Relaxed structures from a DFT study of the 90° Shockley partial in CdTe (F-43m)

They can include metastable forms and reference structures, such as a clean host or a free molecule. Learned potentials proposed many of the starting structures, and made any amorphous part.

A clean dipole's atoms and cell (144 Cd and 144 Te atoms), relaxed in r2SCAN:
288
Lattice="22.7387 -22.7914 0.028 25.292 22.7914 0.0419 0 0 9.274" pbc="T T T"
Te 23.619 -19.485 0.03
Te 18.076 -15.721 0.027
Te 26.127 -15.675 0.037
Cd 20.743 -14.764 0.035
Cd 28.746 -14.63 0.04
Te 12.705 -11.94 0.021
Te 20.736 -11.91 0.042
Te 28.731 -11.815 0.05
Cd 15.38 -10.975 0.023
Cd 23.406 -10.944 0.047
Cd 10.004 -7.181 0.017
Cd 18.13 -7.182 0.043
Cd 4.49 -3.362 0.007
Cd 11.375 4.49 0.04
Cd 14.024 8.165 0.037
Te 13.979 10.968 0.036
Cd 16.669 11.85 0.048
Te 16.622 14.65 0.046
Cd 19.268 15.63 0.049
Te 27.117 18.502 0.05
Cd 21.77 19.453 0.048
Cd 31.395 -10.851 0.053
Te 23.459 -8.1 0.06
Te 31.412 -8.035 0.061
Cd 26.127 -7.105 0.062
Cd 34.088 -7.081 0.071
Te 41.904 -4.358 0.075
Te 18.267 -4.325 0.051
Te 26.263 -4.27 0.073
Te 34.144 -4.273 0.07
Cd 20.975 -3.366 0.069
Cd 28.94 -3.268 0.069
Cd 36.813 -3.292 0.072
Te 21.314 -0.534 0.068
Te 37.229 -0.545 0.068
Te 44.219 -0.512 0.072
Te 29.271 -0.444 0.079
Cd 41.475 0.344 0.073
Cd 24.008 0.474 0.065
Cd 31.975 0.533 0.073
Te 40.812 3.191 0.069
Te 24.401 3.295 0.063
Te 32.463 3.349 0.067
Te 16.562 3.459 0.057
Cd 35.242 4.213 0.068
Cd 43.459 4.21 0.07
Cd 19.263 4.328 0.063
Cd 27.094 4.284 0.064
Te 19.295 7.141 0.052
Te 27.223 7.125 0.06
Te 35.27 7.087 0.064
Cd 37.991 7.957 0.066
Cd 21.968 8.088 0.057
Cd 29.91 8.076 0.062
Te 21.972 10.909 0.053
Te 29.951 10.927 0.058
Cd 32.637 11.848 0.06
Cd 24.632 11.878 0.055
Te 24.579 14.71 0.052
Te 32.61 14.709 0.055
Cd 27.237 15.661 0.053
Cd 16.09 0.683 0.344
Cd 13.547 0.786 1.767
Te 14.155 -4.212 2.244
Te 19.593 -19.491 2.347
Te 30.096 -15.587 2.347
Cd 16.675 -14.825 2.347
Te 16.708 -11.942 2.346
Cd 11.388 -10.948 2.344
Te 11.399 -8.058 2.339
Cd 14.089 -7.102 2.312
Te 5.867 -4.287 2.339
Te 8.066 -0.535 2.265
Cd 5.339 0.477 2.285
Te 4.857 3.291 2.318
Te 12.665 3.427 2.298
Cd 7.428 4.4 2.278
Cd 10.002 8.188 2.331
Cd 22.251 -18.533 2.351
Te 22.12 -15.692 2.352
Cd 24.775 -14.726 2.356
Te 24.75 -11.888 2.364
Te 32.711 -11.8 2.376
Cd 19.382 -10.975 2.361
Cd 27.4 -10.882 2.374
Cd 35.39 -10.885 2.381
Te 19.443 -8.114 2.378
Te 27.447 -8.054 2.379
Te 35.366 -8.081 2.386
Cd 22.128 -7.156 2.379
Cd 38.049 -7.183 2.391
Cd 30.113 -7.067 2.379
Te 38.008 -4.4 2.391
Te 22.269 -4.309 2.401
Te 30.224 -4.242 2.385
Cd 8.555 -3.404 2.369
Cd 16.925 -3.386 2.355
Cd 24.957 -3.314 2.391
Cd 32.902 -3.267 2.388
Cd 40.625 -3.323 2.393
Te 40.241 -0.571 2.388
Te 25.273 -0.484 2.404
Te 33.234 -0.454 2.387
Cd 35.99 0.37 2.389
Cd 20.129 0.454 2.421
Cd 27.969 0.516 2.393
Cd 45.446 0.491 2.394
Te 36.557 3.235 2.385
Te 20.457 3.275 2.387
Te 28.406 3.336 2.384
Cd 39.348 4.013 2.386
Cd 23.134 4.269 2.391
Cd 31.13 4.285 2.385
Cd 15.288 4.473 2.364
Te 39.312 6.945 2.384
Te 23.246 7.101 2.378
Te 31.239 7.139 2.381
Te 15.321 7.257 2.375
Cd 33.947 8.049 2.384
Cd 18.021 8.107 2.38
Cd 25.916 8.082 2.382
Te 17.991 10.913 2.369
Te 25.951 10.921 2.377
Te 33.987 10.919 2.38
Cd 20.656 11.865 2.373
Cd 28.622 11.875 2.38
Te 20.598 14.679 2.369
Te 28.588 14.722 2.376
Cd 31.261 15.646 2.382
Cd 23.239 15.664 2.37
Te 23.117 18.491 2.366
Cd 25.752 19.466 2.364
Te 25.416 22.3 2.367
Te 17.435 -0.569 2.493
Te 13.328 -0.464 4.414
Te 15.41 -8.069 4.648
Te 10.101 -4.151 4.649
Cd 4.462 -3.341 4.645
Cd 12.877 -3.319 4.621
Te 4.108 -0.5 4.631
Cd 1.399 0.492 4.638
Cd 8.643 0.782 4.609
Te 16.485 3.273 4.64
Te 8.766 3.525 4.638
Cd 11.449 4.432 4.628
Te 11.336 7.23 4.642
Te 23.626 -19.487 4.668
Cd 26.265 -18.505 4.668
Te 18.077 -15.725 4.664
Te 26.13 -15.676 4.675
Cd 20.743 -14.768 4.67
Cd 28.759 -14.657 4.677
Te 12.712 -11.945 4.658
Te 20.739 -11.916 4.674
Te 28.734 -11.835 4.688
Cd 15.378 -10.95 4.659
Cd 23.407 -10.947 4.683
Cd 31.389 -10.844 4.693
Te 23.464 -8.104 4.691
Te 31.41 -8.03 4.7
Cd 18.112 -7.15 4.698
Cd 10.065 -7.056 4.654
Cd 26.13 -7.103 4.695
Cd 34.089 -7.085 4.705
Te 41.906 -4.356 4.712
Te 18.21 -4.289 4.726
Te 26.271 -4.269 4.703
Te 34.142 -4.276 4.707
Cd 20.933 -3.358 4.711
Cd 28.947 -3.269 4.704
Cd 36.809 -3.292 4.708
Te 37.23 -0.545 4.709
Te 44.211 -0.513 4.71
Te 29.276 -0.445 4.703
Cd 41.466 0.344 4.708
Cd 23.993 0.47 4.739
Cd 31.979 0.533 4.703
Te 40.808 3.191 4.706
Te 24.413 3.291 4.707
Te 32.464 3.349 4.702
Cd 19.165 4.249 4.697
Cd 35.243 4.211 4.704
Cd 43.457 4.206 4.707
Cd 27.105 4.291 4.705
Te 19.271 7.076 4.692
Te 27.236 7.133 4.698
Te 35.273 7.084 4.701
Cd 37.995 7.953 4.703
Cd 21.938 8.057 4.696
Cd 29.922 8.095 4.699
Cd 13.998 8.187 4.689
Te 21.96 10.885 4.691
Te 29.977 10.949 4.695
Te 13.972 10.983 4.681
Cd 16.667 11.854 4.686
Cd 24.617 11.867 4.694
Cd 32.663 11.895 4.697
Te 16.621 14.653 4.683
Te 24.572 14.702 4.69
Te 32.674 14.766 4.693
Cd 19.267 15.632 4.687
Cd 27.227 15.66 4.691
Te 27.102 18.503 4.687
Cd 21.774 19.454 4.685
Te 21.29 -0.526 4.79
Cd 16.082 0.44 4.759
Cd 12.68 0.747 6.801
Cd 8.555 -3.388 6.929
Te 19.594 -19.49 6.984
Cd 22.251 -18.53 6.984
Te 22.119 -15.689 6.99
Te 30.095 -15.588 7.006
Cd 16.673 -14.827 6.98
Cd 24.775 -14.724 6.993
Te 16.706 -11.944 6.975
Te 24.749 -11.886 7.002
Te 32.711 -11.806 7.006
Cd 19.383 -10.99 6.993
Cd 11.388 -10.949 6.972
Cd 27.399 -10.88 7.001
Cd 35.384 -10.876 7.028
Te 11.398 -8.059 6.969
Te 19.454 -8.131 6.998
Te 27.444 -8.051 7.015
Te 35.365 -8.075 7.026
Cd 22.136 -7.163 7.011
Cd 38.05 -7.182 7.03
Cd 14.09 -7.112 6.98
Cd 30.111 -7.065 7.02
Te 38.009 -4.4 7.027
Te 5.87 -4.284 6.95
Te 22.276 -4.319 7.017
Te 14.16 -4.221 6.99
Te 30.222 -4.24 7.026
Cd 24.961 -3.325 7.022
Cd 32.901 -3.267 7.025
Cd 40.625 -3.323 7.03
Te 40.242 -0.57 7.031
Te 8.075 -0.516 6.976
Te 25.314 -0.497 7.035
Te 33.226 -0.454 7.026
Cd 35.981 0.368 7.025
Cd 5.344 0.478 6.973
Cd 28.001 0.518 7.026
Cd 45.445 0.491 7.025
Te 36.554 3.233 7.024
Te 4.856 3.291 6.961
Te 20.429 3.256 7.013
Te 28.413 3.34 7.023
Te 12.671 3.498 6.986
Cd 39.346 4.011 7.025
Cd 23.114 4.257 7.015
Cd 31.136 4.287 7.022
Cd 7.428 4.399 6.998
Cd 15.378 4.399 6.958
Te 39.311 6.944 7.024
Te 23.242 7.092 7.013
Te 31.241 7.14 7.018
Te 15.312 7.2 6.988
Cd 33.949 8.05 7.018
Cd 18.001 8.095 7
Cd 25.912 8.077 7.013
Cd 10.004 8.179 6.958
Te 17.986 10.903 7.002
Te 25.951 10.917 7.01
Te 33.987 10.92 7.014
Cd 20.651 11.859 7.007
Cd 28.621 11.874 7.01
Te 20.595 14.674 7.005
Te 28.589 14.722 7.006
Cd 31.262 15.649 7.002
Cd 23.236 15.662 7.008
Te 23.116 18.489 7.005
Cd 25.75 19.465 7.009
Te 25.415 22.299 6.992
Cd 16.905 -3.303 7.057
Cd 19.92 0.449 7.082
Te 17.166 -0.453 7.209
Te 11.94 -0.571 9.12
Cd 12.608 -3.432 9.235
Cd 26.257 -18.506 9.305
Te 15.429 -8.098 9.287
Te 9.906 -4.305 9.284
Te 4.069 -0.526 9.266
Cd 1.368 0.493 9.274
Cd 9.308 0.612 9.275
Te 8.794 3.381 9.275
Te 11.339 7.272 9.284

A clean dipole's atoms and cell (144 Cd and 144 Te atoms, net moment 2 μB), relaxed in r2SCAN:
288
Lattice="22.5971 -22.7945 -0.0462 25.3887 22.7945 -0.0832 0 0 9.274" pbc="T T T"
Te 27.7 -15.681 -0.053
Cd 30.308 -14.622 -0.06
Te 45.802 -0.464 -0.095
Cd 43.095 0.512 -0.102
Te 42.561 3.327 -0.104
Cd 37.018 4.024 -0.102
Te 36.996 6.956 -0.099
Cd 39.647 7.992 -0.104
Te 31.68 10.913 -0.089
Cd 34.373 11.84 -0.095
Te 26.288 14.727 -0.078
Cd 28.961 15.65 -0.082
Te 20.849 18.523 -0.067
Te 28.855 18.498 -0.072
Cd 23.486 19.496 -0.07
Te 25.199 -19.5 -0.032
Cd 19.841 -18.528 -0.024
Te 19.707 -15.683 -0.033
Cd 22.372 -14.736 -0.041
Te 14.292 -11.915 -0.019
Te 8.996 -8.071 -0.004
Cd 11.663 -7.061 -0.007
Te 11.698 -4.159 0.019
Cd 6.141 -3.379 0.008
Te 5.767 -0.534 0.039
Cd 3.062 0.479 0.021
Te 10.392 3.496 -0.011
Cd 5.233 4.287 0.007
Cd 12.978 4.568 0.023
Cd 11.1 0.793 0.401
Cd 13.607 0.774 1.878
Te 34.283 -11.784 2.223
Cd 28.967 -10.862 2.238
Te 21.049 -8.098 2.242
Te 36.94 -8.109 2.21
Te 28.994 -8.045 2.23
Cd 23.726 -7.125 2.235
Cd 31.664 -7.077 2.217
Cd 39.585 -7.124 2.204
Te 23.864 -4.285 2.221
Te 31.731 -4.269 2.219
Te 39.493 -4.322 2.209
Cd 18.546 -3.371 2.228
Cd 26.541 -3.275 2.223
Cd 34.397 -3.282 2.214
Cd 42.104 -3.311 2.205
Te 18.946 -0.536 2.221
Te 26.889 -0.452 2.211
Te 34.845 -0.541 2.219
Te 41.842 -0.484 2.211
Cd 39.1 0.364 2.211
Cd 21.655 0.48 2.228
Cd 29.597 0.535 2.216
Cd 47.103 0.497 2.221
Te 38.482 3.216 2.216
Te 22.084 3.296 2.23
Te 30.13 3.344 2.222
Te 14.298 3.483 2.247
Cd 32.914 4.214 2.22
Cd 41.133 4.232 2.213
Cd 24.782 4.291 2.227
Cd 17.002 4.372 2.227
Te 24.92 7.129 2.233
Te 32.956 7.085 2.224
Te 17.009 7.176 2.246
Cd 35.677 7.961 2.22
Cd 19.684 8.122 2.239
Cd 27.607 8.083 2.23
Te 19.683 10.939 2.245
Te 27.651 10.93 2.235
Te 35.694 10.853 2.224
Cd 22.346 11.906 2.241
Cd 30.338 11.85 2.231
Te 22.294 14.735 2.246
Te 30.313 14.707 2.238
Cd 24.952 15.689 2.243
Te 24.834 18.527 2.248
Cd 27.493 19.465 2.247
Te 21.215 -19.48 2.294
Cd 23.87 -18.523 2.292
Te 15.66 -15.7 2.297
Te 23.721 -15.688 2.277
Cd 18.332 -14.754 2.283
Cd 26.37 -14.716 2.268
Te 18.323 -11.897 2.272
Te 26.327 -11.884 2.252
Cd 12.963 -10.931 2.3
Cd 20.998 -10.946 2.261
Te 12.997 -8.043 2.31
Cd 7.605 -7.176 2.317
Cd 15.7 -7.145 2.268
Te 7.53 -4.31 2.331
Te 15.813 -4.273 2.252
Te 6.527 3.292 2.337
Cd 9.076 4.448 2.291
Te 9.051 7.244 2.303
Cd 11.7 8.215 2.265
Cd 14.377 11.888 2.253
Cd 10.221 -3.419 2.364
Te 1.823 -0.487 2.369
Cd 6.95 0.479 2.376
Te 9.662 -0.559 2.454
Te 14.732 -0.424 4.303
Cd 17.54 0.469 4.445
Cd 32.947 -10.855 4.538
Te 32.945 -8.056 4.537
Cd 35.628 -7.159 4.529
Cd 27.697 -7.077 4.548
Te 35.601 -4.378 4.532
Te 19.866 -4.312 4.548
Te 27.815 -4.25 4.541
Cd 22.563 -3.337 4.543
Cd 30.492 -3.263 4.537
Cd 38.213 -3.289 4.528
Te 22.934 -0.507 4.536
Te 30.843 -0.453 4.537
Te 37.859 -0.534 4.534
Te 45.792 -0.468 4.527
Cd 33.602 0.378 4.534
Cd 25.629 0.514 4.541
Cd 43.089 0.514 4.527
Te 34.222 3.235 4.539
Te 26.086 3.331 4.543
Te 42.561 3.329 4.531
Cd 37.016 4.022 4.536
Cd 28.812 4.286 4.542
Te 36.995 6.955 4.538
Te 28.928 7.137 4.548
Cd 31.637 8.048 4.544
Cd 39.646 7.989 4.532
Te 31.681 10.913 4.55
Cd 34.374 11.839 4.545
Te 25.199 -19.508 4.615
Cd 19.841 -18.524 4.608
Te 19.706 -15.679 4.602
Te 27.7 -15.684 4.59
Cd 22.371 -14.733 4.593
Cd 30.307 -14.62 4.572
Te 14.29 -11.917 4.617
Te 22.338 -11.89 4.579
Te 30.286 -11.812 4.558
Cd 16.97 -10.975 4.594
Cd 25.001 -10.919 4.568
Te 8.996 -8.073 4.635
Te 17.038 -8.109 4.576
Te 25.037 -8.083 4.555
Cd 19.727 -7.162 4.566
Cd 11.664 -7.068 4.635
Cd 6.144 -3.35 4.65
Cd 14.449 -3.301 4.555
Te 18.121 3.268 4.556
Te 10.415 3.514 4.621
Cd 20.814 4.273 4.551
Cd 13.071 4.483 4.558
Te 20.945 7.106 4.555
Te 13.027 7.271 4.577
Cd 15.716 8.149 4.565
Cd 23.617 8.092 4.552
Te 23.654 10.929 4.558
Te 15.702 10.95 4.57
Cd 18.369 11.902 4.564
Cd 26.325 11.886 4.555
Te 18.314 14.713 4.568
Te 26.292 14.73 4.561
Cd 20.959 15.695 4.564
Cd 28.966 15.658 4.558
Te 20.847 18.519 4.569
Te 28.863 18.508 4.565
Cd 23.484 19.492 4.567
Te 11.703 -4.165 4.67
Cd 3.11 0.474 4.703
Cd 5.228 4.284 4.663
Te 5.831 -0.503 4.77
Cd 10.325 0.763 4.786
Te 36.942 -8.108 6.847
Cd 39.587 -7.122 6.841
Te 15.818 -4.275 6.844
Te 39.495 -4.321 6.846
Cd 42.105 -3.309 6.842
Te 18.885 -0.506 6.763
Cd 21.609 0.475 6.822
Cd 47.066 0.5 6.849
Cd 14.352 0.764 6.772
Te 21.208 -19.476 6.929
Cd 23.861 -18.518 6.926
Te 15.66 -15.7 6.934
Te 23.719 -15.684 6.913
Cd 18.333 -14.756 6.923
Cd 26.367 -14.709 6.904
Te 18.323 -11.898 6.915
Te 26.326 -11.878 6.888
Te 34.285 -11.781 6.851
Cd 20.999 -10.951 6.9
Cd 12.965 -10.935 6.938
Cd 28.967 -10.861 6.877
Te 21.052 -8.103 6.886
Te 12.998 -8.048 6.948
Te 28.994 -8.044 6.867
Cd 15.701 -7.149 6.884
Cd 23.728 -7.127 6.877
Cd 31.664 -7.076 6.858
Te 23.864 -4.287 6.865
Te 31.731 -4.269 6.856
Cd 18.545 -3.343 6.86
Cd 26.541 -3.278 6.861
Cd 34.398 -3.283 6.851
Te 26.897 -0.455 6.863
Te 34.841 -0.541 6.851
Te 41.853 -0.481 6.85
Cd 39.11 0.363 6.852
Cd 29.603 0.535 6.86
Te 38.484 3.215 6.853
Te 22.092 3.287 6.859
Te 30.13 3.344 6.862
Te 14.221 3.512 6.943
Cd 32.914 4.213 6.858
Cd 41.135 4.232 6.851
Cd 24.788 4.292 6.86
Cd 16.943 4.363 6.869
Cd 9.08 4.461 6.941
Te 24.922 7.131 6.869
Te 32.957 7.084 6.862
Te 17.005 7.168 6.879
Te 9.052 7.252 6.937
Cd 35.677 7.959 6.857
Cd 19.681 8.115 6.873
Cd 27.61 8.088 6.866
Cd 11.699 8.218 6.885
Te 19.679 10.933 6.881
Te 27.658 10.936 6.872
Te 35.694 10.85 6.861
Cd 14.38 11.89 6.889
Cd 22.341 11.902 6.876
Cd 30.344 11.866 6.867
Te 22.288 14.73 6.882
Te 30.332 14.725 6.874
Cd 24.946 15.683 6.878
Te 24.827 18.52 6.885
Cd 27.488 19.452 6.884
Cd 7.625 -7.14 6.953
Te 7.566 -4.266 6.963
Cd 10.237 -3.303 6.98
Te 1.776 -0.504 6.988
Te 6.554 3.267 6.975
Cd 7.178 0.472 7.091
Te 9.976 -0.422 7.256
Te 15.045 -0.565 9.095
Te 22.339 -11.894 9.219
Te 30.288 -11.814 9.194
Cd 16.968 -10.957 9.23
Cd 25.002 -10.923 9.208
Cd 32.952 -10.866 9.176
Te 17.026 -8.088 9.214
Te 25.04 -8.086 9.194
Te 32.945 -8.065 9.174
Cd 19.719 -7.154 9.198
Cd 35.626 -7.161 9.166
Cd 27.699 -7.078 9.186
Te 35.6 -4.379 9.169
Te 19.859 -4.301 9.176
Te 27.817 -4.251 9.18
Cd 14.471 -3.419 9.181
Cd 22.559 -3.324 9.18
Cd 30.494 -3.263 9.175
Cd 38.213 -3.29 9.165
Te 22.888 -0.491 9.155
Te 30.853 -0.453 9.176
Te 37.856 -0.535 9.166
Cd 33.613 0.379 9.174
Cd 17.769 0.472 9.157
Cd 25.593 0.512 9.169
Te 34.225 3.237 9.176
Te 18.155 3.289 9.176
Te 26.076 3.328 9.182
Cd 20.838 4.287 9.176
Cd 28.805 4.284 9.179
Te 20.95 7.116 9.192
Te 28.926 7.135 9.184
Te 13.038 7.336 9.209
Cd 31.635 8.047 9.18
Cd 23.621 8.096 9.188
Cd 15.741 8.163 9.2
Te 23.653 10.932 9.194
Te 15.709 10.963 9.207
Cd 18.376 11.91 9.201
Cd 26.325 11.885 9.19
Te 18.318 14.72 9.206
Cd 20.963 15.699 9.202

A clean dipole's atoms and cell (144 Cd and 144 Te atoms), relaxed in r2SCAN:
288
Lattice="22.637 -22.8161 -0.0019 25.4317 22.8161 -0.0025 0 0 9.274" pbc="T T T"
Te 28.412 -15.697 -0.003
Cd 30.991 -14.575 -0.003
Te 23.037 -11.917 -0.003
Te 30.999 -11.782 -0.003
Cd 17.65 -11.022 -0.002
Cd 25.699 -10.939 -0.003
Cd 33.669 -10.825 -0.004
Te 17.718 -8.139 -0.002
Te 25.735 -8.105 -0.003
Te 33.669 -8.037 -0.003
Cd 12.327 -7.158 -0.002
Cd 20.413 -7.201 -0.003
Cd 28.396 -7.077 -0.003
Cd 36.353 -7.098 -0.004
Te 20.545 -4.34 -0.002
Te 28.499 -4.259 -0.003
Te 36.329 -4.333 -0.004
Te 12.363 -4.224 -0.002
Cd 15.124 -3.491 -0.002
Cd 23.255 -3.353 -0.003
Cd 31.191 -3.268 -0.003
Te 15.583 -0.562 -0.002
Te 6.48 -0.54 -0.002
Te 23.578 -0.518 -0.002
Te 31.464 -0.462 -0.002
Cd 34.258 0.287 -0.003
Cd 18.387 0.46 -0.002
Cd 26.287 0.51 -0.002
Cd 10.971 0.911 -0.002
Te 34.941 3.202 -0.003
Te 18.831 3.275 -0.002
Te 26.783 3.324 -0.003
Te 11.067 3.633 -0.002
Cd 21.543 4.291 -0.002
Cd 29.536 4.27 -0.003
Cd 13.722 4.581 -0.002
Te 21.641 7.118 -0.003
Te 29.633 7.129 -0.003
Te 13.718 7.345 -0.002
Cd 32.354 8.021 -0.003
Cd 24.327 8.098 -0.003
Cd 16.428 8.206 -0.002
Te 24.35 10.931 -0.003
Te 32.385 10.9 -0.004
Te 16.391 10.994 -0.002
Cd 27.027 11.881 -0.003
Cd 22.422 -22.326 2.315
Te 21.918 -19.507 2.315
Cd 24.556 -18.541 2.315
Te 16.347 -15.741 2.316
Te 24.425 -15.706 2.315
Cd 19.013 -14.801 2.316
Cd 27.065 -14.723 2.315
Te 19.015 -11.933 2.316
Te 27.036 -11.895 2.315
Cd 13.64 -11.002 2.316
Cd 21.688 -10.983 2.316
Cd 29.666 -10.837 2.315
Te 13.678 -8.094 2.317
Te 21.742 -8.13 2.316
Te 37.664 -8.08 2.315
Te 29.702 -8.032 2.315
Cd 8.271 -7.213 2.317
Cd 16.383 -7.211 2.316
Cd 24.423 -7.149 2.316
Cd 32.381 -7.047 2.315
Te 8.203 -4.324 2.317
Te 16.504 -4.315 2.316
Te 24.546 -4.309 2.316
Te 32.445 -4.254 2.315
Te 40.226 -4.302 2.313
Cd 10.887 -3.485 2.317
Cd 19.249 -3.39 2.316
Cd 27.233 -3.283 2.316
Cd 42.843 -3.318 2.313
Cd 35.122 -3.212 2.315
Te 2.498 -0.512 2.317
Te 10.522 -0.529 2.317
Te 19.607 -0.546 2.316
Te 27.539 -0.461 2.316
Te 35.529 -0.49 2.316
Te 42.677 -0.496 2.312
Cd 39.9 0.274 2.313
Cd 7.72 0.454 2.317
Cd 22.338 0.479 2.316
Cd 30.262 0.532 2.317
Cd 15.055 0.846 2.317
Te 39.211 3.18 2.314
Te 7.212 3.268 2.317
Te 22.786 3.291 2.316
Te 30.845 3.338 2.316
Te 14.966 3.571 2.317
Cd 33.667 4.183 2.315
Cd 41.842 4.195 2.313
Cd 25.505 4.291 2.316
Cd 17.723 4.419 2.316
Cd 9.68 4.551 2.317
Te 25.622 7.13 2.316
Te 33.67 7.072 2.315
Te 17.704 7.208 2.316
Te 9.718 7.324 2.317
Cd 36.4 7.919 2.314
Cd 28.322 8.077 2.315
Cd 20.396 8.151 2.316
Cd 12.377 8.274 2.317
Te 36.409 10.832 2.314
Te 28.355 10.929 2.315
Te 20.374 10.958 2.316
Te 12.372 11.056 2.317
Cd 31.046 11.839 2.315
Cd 23.045 11.916 2.315
Cd 15.068 11.952 2.316
Te 22.99 14.738 2.315
Te 31.023 14.706 2.315
Cd 17.677 15.728 2.315
Cd 25.646 15.689 2.315
Te 25.543 18.525 2.315
Cd 28.193 19.459 2.315
Te 25.909 -19.527 4.634
Cd 20.525 -18.563 4.634
Te 20.404 -15.711 4.634
Te 28.412 -15.697 4.634
Cd 14.93 -14.871 4.635
Cd 23.061 -14.761 4.634
Cd 30.991 -14.574 4.634
Te 14.974 -11.963 4.635
Te 23.037 -11.917 4.634
Te 30.999 -11.782 4.634
Cd 17.65 -11.022 4.635
Cd 25.699 -10.939 4.634
Cd 33.669 -10.825 4.633
Te 9.655 -8.116 4.635
Te 17.718 -8.139 4.635
Te 25.735 -8.105 4.634
Te 33.669 -8.037 4.634
Cd 12.327 -7.157 4.635
Cd 20.413 -7.201 4.634
Cd 28.396 -7.077 4.634
Cd 36.353 -7.098 4.633
Te 20.546 -4.34 4.635
Te 28.499 -4.259 4.634
Te 36.329 -4.333 4.633
Te 12.363 -4.224 4.635
Cd 15.124 -3.491 4.635
Cd 6.795 -3.397 4.635
Cd 23.255 -3.353 4.634
Cd 31.191 -3.268 4.634
Cd 38.951 -3.214 4.632
Te 15.583 -0.562 4.635
Te 6.481 -0.54 4.636
Te 23.578 -0.518 4.635
Te 31.464 -0.462 4.635
Te 38.617 -0.48 4.631
Te 46.596 -0.479 4.631
Cd 34.258 0.287 4.634
Cd 3.751 0.476 4.636
Cd 18.388 0.46 4.635
Cd 26.287 0.51 4.635
Cd 43.875 0.502 4.631
Cd 10.97 0.911 4.636
Te 34.941 3.202 4.634
Te 18.831 3.275 4.635
Te 26.783 3.324 4.634
Te 43.301 3.316 4.632
Te 11.067 3.633 4.635
Cd 37.739 3.955 4.632
Cd 5.885 4.296 4.636
Cd 21.543 4.291 4.635
Cd 29.535 4.27 4.634
Cd 13.721 4.581 4.635
Te 37.715 6.927 4.632
Te 21.641 7.118 4.634
Te 29.633 7.129 4.634
Te 13.718 7.344 4.635
Cd 32.354 8.021 4.634
Cd 24.327 8.098 4.634
Cd 16.428 8.206 4.635
Te 24.35 10.931 4.634
Te 32.385 10.9 4.633
Te 16.391 10.994 4.635
Cd 35.082 11.798 4.633
Cd 19.066 11.944 4.634
Cd 27.027 11.881 4.634
Te 19.004 14.744 4.634
Te 26.99 14.726 4.633
Cd 29.66 15.642 4.633
Cd 21.654 15.711 4.634
Te 21.559 18.525 4.633
Te 29.567 18.498 4.633
Cd 24.186 19.501 4.633
Cd 42.843 -3.318 6.95
Te 42.677 -0.496 6.949
Cd 39.9 0.274 6.95
Cd 22.422 -22.326 6.952
Te 21.918 -19.507 6.952
Cd 24.556 -18.541 6.952
Te 16.347 -15.741 6.953
Te 24.425 -15.706 6.953
Cd 19.013 -14.801 6.953
Cd 27.065 -14.723 6.952
Te 19.015 -11.933 6.953
Te 27.036 -11.895 6.953
Cd 13.64 -11.002 6.953
Cd 21.688 -10.983 6.953
Cd 29.666 -10.837 6.952
Te 13.678 -8.094 6.953
Te 21.742 -8.13 6.953
Te 37.664 -8.08 6.952
Te 29.702 -8.032 6.952
Cd 8.271 -7.213 6.954
Cd 16.383 -7.211 6.953
Cd 24.423 -7.149 6.953
Cd 32.381 -7.047 6.952
Te 8.203 -4.324 6.954
Te 16.504 -4.315 6.953
Te 24.546 -4.309 6.953
Te 32.445 -4.254 6.952
Te 40.226 -4.302 6.95
Cd 10.887 -3.485 6.954
Cd 19.248 -3.39 6.953
Cd 27.233 -3.283 6.953
Cd 35.122 -3.212 6.952
Te 2.498 -0.512 6.954
Te 10.522 -0.529 6.954
Te 19.607 -0.546 6.953
Te 27.539 -0.461 6.953
Te 35.529 -0.49 6.953
Cd 7.72 0.454 6.954
Cd 22.338 0.479 6.953
Cd 30.262 0.532 6.953
Cd 15.055 0.846 6.953
Te 39.211 3.18 6.951
Te 7.212 3.268 6.954
Te 22.786 3.291 6.953
Te 30.845 3.338 6.953
Te 14.966 3.571 6.953
Cd 33.667 4.183 6.952
Cd 41.842 4.195 6.95
Cd 25.505 4.291 6.953
Cd 17.723 4.419 6.953
Cd 9.68 4.551 6.954
Te 25.622 7.13 6.953
Te 33.67 7.072 6.952
Te 17.704 7.208 6.953
Te 9.718 7.324 6.954
Cd 36.4 7.919 6.951
Cd 28.322 8.077 6.952
Cd 20.396 8.151 6.953
Cd 12.377 8.274 6.954
Te 36.409 10.832 6.951
Te 28.355 10.929 6.952
Te 20.374 10.958 6.953
Te 12.372 11.056 6.954
Cd 31.046 11.839 6.952
Cd 23.045 11.916 6.952
Cd 15.068 11.952 6.953
Te 22.99 14.738 6.952
Te 31.023 14.706 6.952
Cd 17.677 15.728 6.952
Cd 25.646 15.689 6.952
Te 25.543 18.525 6.952
Cd 28.193 19.459 6.952
Te 25.909 -19.527 9.271
Cd 20.525 -18.563 9.271
Te 20.404 -15.711 9.271
Cd 14.93 -14.871 9.272
Cd 23.061 -14.761 9.271
Te 14.974 -11.963 9.272
Te 9.655 -8.116 9.272
Cd 6.795 -3.397 9.272
Cd 38.951 -3.214 9.269
Te 38.617 -0.48 9.268
Te 46.596 -0.479 9.268
Cd 3.751 0.476 9.273
Cd 43.875 0.502 9.268
Te 43.301 3.316 9.269
Cd 37.739 3.955 9.269
Cd 5.885 4.296 9.272
Te 37.715 6.927 9.269
Cd 35.082 11.798 9.27
Cd 19.067 11.944 9.271
Te 19.004 14.744 9.271
Te 26.99 14.726 9.27
Cd 29.66 15.642 9.27
Cd 21.654 15.711 9.271
Te 21.559 18.525 9.27
Te 29.567 18.498 9.27
Cd 24.186 19.501 9.27

The stacking fault alone (6 Cd and 6 Te atoms), relaxed in r2SCAN:
12
Lattice="4.0158 0 2.3185 2.6772 22.731 0 0 0 4.637" pbc="T T T"
Cd 2.677 8.052 2.318
Te 2.677 10.892 2.318
Cd 5.354 11.838 2.319
Te 5.354 14.677 2.319
Cd 2.677 19.412 2.318
Te 2.677 22.257 2.318
Cd 1.338 0.477 4.637
Te 1.338 3.321 4.637
Cd 4.015 4.268 4.637
Te 4.015 7.107 4.637
Cd 4.015 15.623 4.637
Te 4.015 18.463 4.637
